Relaxed structures: AlAs0.25Sb0.75/Al0.875Ga0.125Sb on GaSb(001)

Each layer is strained to the substrate's lattice, and an alloy is one quasirandom cell.

A superlattice of the two layers (Al45As6Ga3Sb42), relaxed in r2SCAN:
96
Lattice="8.6394 0 0 0 8.6394 0 0 0 36.5263" pbc="T T T"
Al 0.007 4.325 0.653
Al 4.31 4.296 0.705
Al 4.201 0.025 0.802
Al 0.109 8.638 0.751
As 2.13 0.021 2.233
Sb 6.499 0.016 2.207
Sb 2.135 4.31 2.228
Sb 6.503 4.301 2.215
Al 2.147 6.588 3.646
Al 2.057 2.065 3.701
Al 6.486 6.484 3.726
Al 6.597 2.151 3.781
As 0.024 2.139 5.183
Sb 4.308 2.144 5.165
Sb 0.018 6.492 5.244
Sb 4.297 6.496 5.229
Al 0.017 4.182 6.646
Al 0.002 0.13 6.666
Al 4.306 4.285 6.729
Al 4.321 0.034 6.753
Sb 2.14 0.063 8.251
Sb 6.503 0.062 8.252
Sb 2.14 4.253 8.25
Sb 6.501 4.258 8.251
Al 2.144 6.478 9.688
Al 6.497 6.493 9.714
Al 6.48 2.143 9.907
Al 2.159 2.157 9.889
As 0.017 2.138 11.23
As 4.302 2.138 11.231
Sb 0.017 6.498 11.248
Sb 4.304 6.495 11.244
Al 0.009 4.201 12.614
Al 4.313 4.186 12.639
Al 0.096 0.116 12.701
Al 4.217 0.131 12.718
As 2.143 0.077 14.148
Sb 6.489 0.064 14.157
Sb 2.146 4.274 14.169
Sb 6.496 4.254 14.162
Al 2.156 6.604 15.515
Al 6.482 6.482 15.61
Al 2.068 2.066 15.681
Al 6.592 2.153 15.785
Sb 0.027 6.501 17.112
Sb 4.294 6.499 17.118
As 0.036 2.136 17.159
Sb 4.303 2.144 17.169
Al 0.006 0.097 18.601
Al 0.032 4.22 18.554
Ga 4.287 4.326 18.654
Al 4.319 8.633 18.707
Sb 6.498 4.309 20.126
Sb 2.133 0.013 20.204
Sb 6.511 0.014 20.193
Sb 2.138 4.306 20.187
Al 6.48 2.177 21.731
Al 2.134 6.476 21.727
Al 6.508 6.465 21.704
Al 2.16 2.163 21.76
Sb 4.326 6.475 23.246
Sb 4.329 2.164 23.295
Sb 8.631 2.166 23.3
Sb 8.634 6.474 23.3
Al 4.323 4.333 24.832
Al 4.325 8.626 24.828
Al 8.634 8.638 24.849
Al 8.636 4.321 24.853
Sb 2.165 4.321 26.388
Sb 6.474 4.326 26.396
Sb 2.166 8.638 26.392
Sb 6.472 8.629 26.401
Al 2.163 2.165 27.947
Al 6.475 2.162 27.945
Al 2.159 6.473 27.944
Ga 6.473 6.473 27.943
Sb 4.323 2.172 29.502
Sb 8.635 2.165 29.497
Sb 4.327 6.468 29.491
Sb 8.625 6.474 29.484
Ga 4.333 4.324 31.05
Al 4.324 8.637 31.03
Al 8.633 8.633 31.034
Al 8.619 4.326 31.054
Sb 2.168 4.327 32.573
Sb 6.465 4.325 32.637
Sb 2.163 8.631 32.571
Sb 6.474 8.636 32.587
Al 2.163 2.159 34.109
Al 2.177 6.48 34.132
Al 6.472 2.133 34.164
Al 6.46 6.509 34.18
Sb 0.022 2.136 35.68
Sb 4.292 2.133 35.696
Sb 0.022 6.507 35.679
Sb 4.295 6.507 35.746
